Relaxed structures from a DFT study of these cases:
- the reaction O-H* + Ru(tmm)(CO)3 → O-Ru(CO)3(tmm·H)* (Ru(tmm)(CO)3 = tricarbonyl(trimethylenemethane)ruthenium) at a full inhibitor layer of acetylacetone (enol) (bound by Hacac + OH* → C5H7O2* + H2O; 3.6 per nm²), less one molecule per cell, on amorphous Al2O3 with 7.2 OH per nm²
- the reaction [C5H7O2]* + Ru(tmm)(CO)3 → [C5H7O2]Ru(tmm)(CO)2* + CO (Ru(tmm)(CO)3 = tricarbonyl(trimethylenemethane)ruthenium) at a full inhibitor layer of acetylacetone (enol) (bound by Hacac + OH* → C5H7O2* + H2O; 3.6 per nm²), less one molecule per cell, on amorphous Al2O3 with 7.2 OH per nm²
- the reaction Ru(tmm)(CO)3 → Ru(tmm)(CO)2* + CO (Ru(tmm)(CO)3 = tricarbonyl(trimethylenemethane)ruthenium) at a full inhibitor layer of acetylacetone (enol) (bound by Hacac + OH* → C5H7O2* + H2O; 3.6 per nm²) on amorphous Al2O3 with 7.2 OH per nm²
- tricarbonyl(trimethylenemethane)ruthenium adsorbed on a full inhibitor layer of acetylacetone (enol) (bound by Hacac + OH* → C5H7O2* + H2O; 3.6 per nm²), less one molecule per cell, on amorphous Al2O3 with 7.2 OH per nm²
- the reaction Ru(tmm)(CO)3 → Ru(tmm)(CO)2* + CO (Ru(tmm)(CO)3 = tricarbonyl(trimethylenemethane)ruthenium) at a full inhibitor layer of acetylacetone (enol) (bound by Hacac + OH* → C5H7O2* + H2O; 3.6 per nm²), less one molecule per cell, on amorphous Al2O3 with 7.2 OH per nm²
- the reaction [C5H7O2]* + Ru(tmm)(CO)3 → [C5H7O2]Ru(tmm)(CO)2* + CO (Ru(tmm)(CO)3 = tricarbonyl(trimethylenemethane)ruthenium) at a full inhibitor layer of acetylacetone (enol) (bound by Hacac + OH* → C5H7O2* + H2O; 3.6 per nm²) on amorphous Al2O3 with 7.2 OH per nm²
- tricarbonyl(trimethylenemethane)ruthenium adsorbed on a full inhibitor layer of acetylacetone (enol) (bound by Hacac + OH* → C5H7O2* + H2O; 3.6 per nm²) on amorphous Al2O3 with 7.2 OH per nm²
- the reaction O-H* + Ru(tmm)(CO)3 → O-Ru(CO)3(tmm·H)* (Ru(tmm)(CO)3 = tricarbonyl(trimethylenemethane)ruthenium) at a full inhibitor layer of acetylacetone (enol) (bound by Hacac + OH* → C5H7O2* + H2O; 3.6 per nm²) on amorphous Al2O3 with 7.2 OH per nm²

They can include metastable forms and reference structures, such as a clean host or a free molecule. Learned potentials proposed many of the starting structures, and made any amorphous part.

A slab (Al36C15H32O64), relaxed in r2SCAN+rVV10 with the first 52 atoms held:
147
Lattice="10.3634 0 0 -0.0736 10.699 0 0 0 30" pbc="T T F"
H 0.559 4.656 6
H 9.607 0.713 6.199
H 5.632 10.403 6.731
O 0.467 5.129 6.829
O 9.748 10.666 6.761
H 9.216 6.821 7.071
O 5.081 10.394 7.52
H 5.85 3.325 7.611
H 1.074 0.032 7.696
O 8.667 6.339 7.703
O 9.895 2.857 7.856
O 7.309 9.059 7.923
O 7.394 1.112 8.008
O 5.21 2.731 8.013
O 2.407 3.369 8.13
Al 9.449 4.684 8.081
Al 1.776 5.05 8.104
O 2.843 6.349 8.106
Al 8.641 10.293 8.097
O 1.708 0.529 8.281
Al 1.059 2.227 8.485
Al 5.694 1.061 8.626
O 7.882 4.029 8.639
O 9.609 8.793 8.656
Al 8.473 2.212 8.85
Al 5.698 9.097 8.78
Al 8.071 7.672 8.858
O 3.776 9.044 9.201
Al 3.864 3.176 9.336
O 0.419 4.942 9.326
O 9.387 0.712 9.424
Al 3.141 7.388 9.432
O 4.031 1.361 9.509
O 6.329 7.542 9.528
Al 2.936 10.63 9.5
O 5.972 10.427 9.972
Al 6.879 4.149 10.114
O 0.801 2.328 10.245
O 5.134 4.168 10.174
Al 10.305 8.272 10.16
O 1.593 7.613 10.329
O 9.011 7.104 10.36
O 7.605 2.534 10.503
O 2.728 4.054 10.619
Al 0.226 0.58 10.739
O 4.096 6.629 10.674
Al 0.954 4.024 10.781
O 1.936 10.629 10.955
O 7.274 5.504 11.122
Al 5.875 6.843 11.183
O 9.971 9.604 11.252
Al 4.009 4.947 11.604
Al 5.883 10.112 11.641
Al 8.888 5.952 11.726
O 10.033 4.54 11.948
Al 8.017 1.815 12.084
Al 2.001 7.26 12.068
O 9.736 1.312 12.211
O 6.408 8.452 12.212
O 2.485 5.642 12.549
O 4.383 10.513 12.511
O 6.847 0.592 12.554
O 5.227 5.982 12.612
O 0.263 7.39 12.609
O 4.506 3.546 12.748
Al 2.545 10.392 12.682
Al 10.094 9.091 12.896
O 2.729 8.53 13.061
O 7.684 3.124 13.2
O 2.295 1.395 13.355
O 8.609 5.935 13.568
O 0.857 10.205 13.551
Al 0.333 1.167 13.736
Al 6.019 3.312 13.747
Al 3.5 2.556 13.824
Al 9.587 4.349 13.795
Al 7.118 8.49 13.902
Al 5.406 0.217 14.029
O 8.875 8.521 14.016
Al 2.289 5.311 14.275
Al 5.158 6.141 14.314
O 0.246 2.89 14.354
Al 9.987 6.99 14.397
O 5.084 1.889 14.474
O 0.57 5.476 14.48
H 1.194 3.227 14.644
O 6.732 10.015 14.743
O 2.606 3.697 14.792
O 6.006 4.679 14.846
O 6.524 7.137 14.84
O 9.314 0.897 14.949
O 3.497 6.541 14.863
Al 2.881 8.309 14.928
O 4.004 9.892 14.937
O 0.989 8.055 15.126
O 8.655 4.141 15.382
Al 7.531 5.576 15.353
H 0.625 8.748 15.695
Al 9.14 2.502 15.793
Al 8 0.007 15.932
H 4.14 9.898 15.9
O 9.107 6.593 16.089
O 7.664 1.711 16.505
O 3.064 8.497 16.72
O 9.254 9.78 16.845
H 0.996 4.991 16.882
H 1.288 6.735 16.876
H 1.848 0.828 17.099
O 6.799 5.686 17.088
O 10.209 2.639 17.191
C 9.62 6.095 17.206
H 3.26 7.672 17.165
O 6.661 10.121 17.256
H 2.396 2.473 17.374
C 0.728 5.94 17.358
H 7.52 1.92 17.45
C 1.869 1.637 17.84
H 0.96 8.725 17.86
C 9.25 9.309 18.048
C 0.456 2.03 18.148
C 7.424 5.589 18.179
C 8.825 5.681 18.249
H 0.99 5.872 18.413
C 6.84 9.55 18.37
C 0.223 8.972 18.625
H 4.804 8.992 18.575
H 2.416 1.285 18.714
C 8.107 9.152 18.82
O 7.953 2.335 19.094
H 0.592 9.869 19.133
H 9.313 5.376 19.164
C 5.62 9.343 19.211
H 5.602 5.656 19.273
C 10.259 1.757 19.38
C 6.626 5.313 19.409
H 0.151 8.172 19.361
H 6.62 4.227 19.557
H 5.314 10.312 19.616
C 8.901 1.95 19.798
H 8.202 8.7 19.797
H 5.795 8.655 20.037
H 0.562 1.338 20.125
H 7.075 5.769 20.292
C 8.623 1.622 21.254
H 8.869 0.575 21.452
H 7.572 1.795 21.476
H 9.246 2.228 21.915

A slab (Al36C22H38O67Ru), relaxed in r2SCAN+rVV10 with the first 52 atoms held:
164
Lattice="10.3634 0 0 -0.0736 10.699 0 0 0 32.5" pbc="T T F"
H 0.559 4.656 6
H 9.607 0.713 6.199
H 5.632 10.403 6.731
O 0.467 5.129 6.829
O 9.748 10.666 6.761
H 9.216 6.821 7.071
O 5.081 10.394 7.52
H 5.85 3.325 7.611
H 1.074 0.032 7.696
O 8.667 6.339 7.703
O 9.895 2.857 7.856
O 7.309 9.059 7.923
O 7.394 1.112 8.008
O 5.21 2.731 8.013
O 2.407 3.369 8.13
Al 9.449 4.684 8.081
Al 1.776 5.05 8.104
O 2.843 6.349 8.106
Al 8.641 10.293 8.097
O 1.708 0.529 8.281
Al 1.059 2.227 8.485
Al 5.694 1.061 8.626
O 7.882 4.029 8.639
O 9.609 8.793 8.656
Al 8.473 2.212 8.85
Al 5.698 9.097 8.78
Al 8.071 7.672 8.858
O 3.776 9.044 9.201
Al 3.864 3.176 9.336
O 0.419 4.942 9.326
O 9.387 0.712 9.424
Al 3.141 7.388 9.432
O 4.031 1.361 9.509
O 6.329 7.542 9.528
Al 2.936 10.63 9.5
O 5.972 10.427 9.972
Al 6.879 4.149 10.114
O 0.801 2.328 10.245
O 5.134 4.168 10.174
Al 10.305 8.272 10.16
O 1.593 7.613 10.329
O 9.011 7.104 10.36
O 7.605 2.534 10.503
O 2.728 4.054 10.619
Al 0.226 0.58 10.739
O 4.096 6.629 10.674
Al 0.954 4.024 10.781
O 1.936 10.629 10.955
O 7.274 5.504 11.122
Al 5.875 6.843 11.183
O 9.971 9.604 11.252
Al 4.009 4.947 11.604
Al 5.883 10.12 11.64
Al 8.891 5.945 11.728
O 10.036 4.532 11.955
Al 8.022 1.823 12.085
Al 2 7.26 12.068
O 9.735 1.312 12.217
O 6.405 8.456 12.196
O 6.836 0.615 12.545
O 2.483 5.642 12.549
O 4.376 10.509 12.506
O 5.223 5.979 12.611
O 0.262 7.382 12.612
O 4.53 3.537 12.728
Al 2.536 10.39 12.683
Al 10.095 9.085 12.896
O 2.719 8.531 13.065
O 7.714 3.136 13.213
O 2.292 1.396 13.336
O 8.604 5.918 13.573
O 0.848 10.206 13.559
Al 6.034 3.304 13.744
Al 0.312 1.158 13.75
Al 3.506 2.554 13.784
Al 9.568 4.331 13.811
Al 7.114 8.484 13.882
Al 5.377 0.21 14.026
O 8.867 8.514 13.999
Al 2.277 5.321 14.275
Al 5.155 6.132 14.315
O 0.246 2.876 14.392
Al 9.976 6.982 14.4
O 5.08 1.887 14.471
O 0.56 5.466 14.499
H 1.21 3.23 14.627
O 2.605 3.697 14.747
O 6.709 10.007 14.709
O 6.014 4.669 14.844
O 6.515 7.136 14.812
O 3.493 6.539 14.865
Al 2.873 8.307 14.936
O 3.984 9.894 14.939
O 9.288 0.894 14.974
O 0.982 8.043 15.126
O 8.674 4.146 15.437
Al 7.53 5.578 15.36
Al 9.18 2.501 15.837
H 0.646 8.683 15.769
Al 7.913 0.041 15.917
H 4.125 9.911 15.901
H 2.279 1.932 16.099
O 9.055 6.634 16.065
H 1.286 0.476 16.332
O 7.625 1.77 16.445
O 3.037 8.507 16.727
C 1.867 1.25 16.844
O 9.053 9.809 16.929
H 0.852 5.158 17.019
O 6.714 5.795 17.043
H 1.197 6.884 17.037
H 7.008 2.071 17.118
H 3.211 7.686 17.19
O 6.448 10.291 17.18
O 10.206 2.453 17.294
C 9.497 6.309 17.273
H 2.686 0.771 17.378
C 0.588 6.108 17.496
C 0.959 2.002 17.766
C 7.229 6.059 18.162
H 0.664 8.87 18.184
C 8.986 9.544 18.195
C 8.628 6.136 18.325
C 6.57 9.891 18.379
H 0.801 6.032 18.56
H 4.512 9.415 18.591
O 6.172 2.807 18.938
C 10.293 9.296 18.87
C 7.808 9.534 18.93
H 5.519 6.971 18.963
C 1.356 2.226 19.072
C 5.314 9.856 19.19
H 0.319 10.27 19.19
H 2.398 2.042 19.303
H 9.039 6.06 19.322
C 6.287 6.271 19.298
H 5.094 0.188 19.408
H 5.782 5.333 19.536
H 10.184 8.672 19.756
C 6.874 2.887 19.858
H 7.856 9.25 19.971
O 9.637 2.489 20.065
C 0.512 2.662 20.131
H 5.435 9.321 20.13
H 6.782 6.652 20.186
C 1.131 3.3 21.341
H 2.218 3.303 21.294
Ru 7.971 2.869 21.375
H 0.776 4.334 21.394
H 6.644 0.323 21.502
O 3.181 0.235 21.63
C 2.071 0.049 21.677
C 8.244 4.702 21.655
H 8.456 0.101 21.77
C 7.573 0.719 21.893
O 8.376 5.821 21.918
H 0.787 2.815 22.254
H 5.488 2.247 22.525
C 6.445 2.591 22.901
C 7.525 1.641 22.979
H 9.655 1.563 23.307
C 8.778 2.197 23.373
H 6.396 3.377 23.645
H 8.796 2.964 24.137

A slab (Al36C21H38O66Ru), relaxed in r2SCAN+rVV10 with the first 52 atoms held:
162
Lattice="10.3634 0 0 -0.0736 10.699 0 0 0 32.5" pbc="T T F"
H 0.559 4.656 6
H 9.607 0.713 6.199
H 5.632 10.403 6.731
O 0.467 5.129 6.829
O 9.748 10.666 6.761
H 9.216 6.821 7.071
O 5.081 10.394 7.52
H 5.85 3.325 7.611
H 1.074 0.032 7.696
O 8.667 6.339 7.703
O 9.895 2.857 7.856
O 7.309 9.059 7.923
O 7.394 1.112 8.008
O 5.21 2.731 8.013
O 2.407 3.369 8.13
Al 9.449 4.684 8.081
Al 1.776 5.05 8.104
O 2.843 6.349 8.106
Al 8.641 10.293 8.097
O 1.708 0.529 8.281
Al 1.059 2.227 8.485
Al 5.694 1.061 8.626
O 7.882 4.029 8.639
O 9.609 8.793 8.656
Al 8.473 2.212 8.85
Al 5.698 9.097 8.78
Al 8.071 7.672 8.858
O 3.776 9.044 9.201
Al 3.864 3.176 9.336
O 0.419 4.942 9.326
O 9.387 0.712 9.424
Al 3.141 7.388 9.432
O 4.031 1.361 9.509
O 6.329 7.542 9.528
Al 2.936 10.63 9.5
O 5.972 10.427 9.972
Al 6.879 4.149 10.114
O 0.801 2.328 10.245
O 5.134 4.168 10.174
Al 10.305 8.272 10.16
O 1.593 7.613 10.329
O 9.011 7.104 10.36
O 7.605 2.534 10.503
O 2.728 4.054 10.619
Al 0.226 0.58 10.739
O 4.096 6.629 10.674
Al 0.954 4.024 10.781
O 1.936 10.629 10.955
O 7.274 5.504 11.122
Al 5.875 6.843 11.183
O 9.971 9.604 11.252
Al 4.009 4.947 11.604
Al 5.883 10.12 11.64
Al 8.89 5.945 11.727
O 10.036 4.533 11.954
Al 8.022 1.823 12.085
Al 2.002 7.261 12.069
O 9.736 1.312 12.217
O 6.405 8.457 12.197
O 6.839 0.612 12.547
O 2.484 5.642 12.55
O 4.377 10.51 12.508
O 5.223 5.979 12.611
O 0.266 7.385 12.614
O 4.528 3.538 12.73
Al 2.538 10.391 12.683
Al 10.096 9.086 12.896
O 2.721 8.532 13.066
O 7.711 3.136 13.211
O 2.293 1.397 13.336
O 8.606 5.92 13.571
O 0.849 10.207 13.559
Al 0.315 1.161 13.749
Al 6.033 3.306 13.744
Al 3.506 2.555 13.787
Al 9.572 4.335 13.81
Al 7.115 8.488 13.882
Al 5.38 0.211 14.027
O 8.868 8.517 13.999
Al 2.279 5.321 14.276
Al 5.155 6.133 14.314
O 0.247 2.88 14.388
Al 9.978 6.984 14.4
O 5.082 1.889 14.472
O 0.561 5.468 14.497
H 1.212 3.231 14.628
O 6.712 10.01 14.715
O 2.605 3.696 14.751
O 6.014 4.67 14.843
O 6.516 7.138 14.808
O 3.494 6.54 14.865
Al 2.875 8.308 14.937
O 3.987 9.894 14.94
O 9.294 0.897 14.976
O 0.984 8.043 15.13
O 8.672 4.147 15.433
Al 7.53 5.582 15.356
Al 9.186 2.507 15.838
H 0.646 8.683 15.771
Al 7.925 0.04 15.918
H 4.128 9.909 15.902
H 2.279 1.871 16.105
O 9.055 6.632 16.063
H 1.222 0.455 16.299
O 7.637 1.767 16.454
O 3.043 8.507 16.728
C 1.831 1.192 16.833
O 9.074 9.798 16.916
H 0.83 5.116 17.011
O 6.71 5.806 17.036
H 1.203 6.836 17.024
H 7.018 2.068 17.125
H 3.211 7.685 17.19
O 6.474 10.284 17.194
O 10.226 2.482 17.286
C 9.495 6.293 17.269
H 2.624 0.666 17.362
C 0.584 6.071 17.487
C 0.95 1.969 17.761
H 0.686 8.815 18.131
C 7.226 6.068 18.155
C 9.018 9.518 18.178
C 8.626 6.126 18.321
C 6.607 9.882 18.391
H 0.8 5.992 18.551
H 4.551 9.407 18.615
C -0.034 9.235 18.833
O 6.168 2.79 18.942
H 5.461 6.909 18.922
C 7.85 9.521 18.929
C 1.341 2.128 19.077
C 5.358 9.84 19.212
H 0.379 10.194 19.171
H 2.352 1.828 19.324
H 9.035 6.034 19.316
C 6.283 6.293 19.289
H 5.141 0.171 19.444
H 5.854 5.34 19.606
H 10.219 8.589 19.703
C 6.878 2.9 19.854
O 9.653 2.695 20.027
H 7.908 9.228 19.967
C 0.531 2.595 20.148
H 6.764 6.765 20.14
H 5.485 9.293 20.145
H 2.205 3.31 21.295
Ru 7.975 2.933 21.37
H 6.813 0.307 21.473
C 1.209 2.897 21.457
C 8.156 4.778 21.666
H 8.629 0.196 21.759
C 7.71 0.761 21.874
O 8.245 5.897 21.943
H 1.323 1.976 22.037
H 0.598 3.582 22.043
H 5.525 2.151 22.489
C 6.455 2.551 22.878
C 7.592 1.673 22.965
H 9.721 1.744 23.326
C 8.799 2.31 23.377
H 6.347 3.33 23.623
H 8.751 3.075 24.142
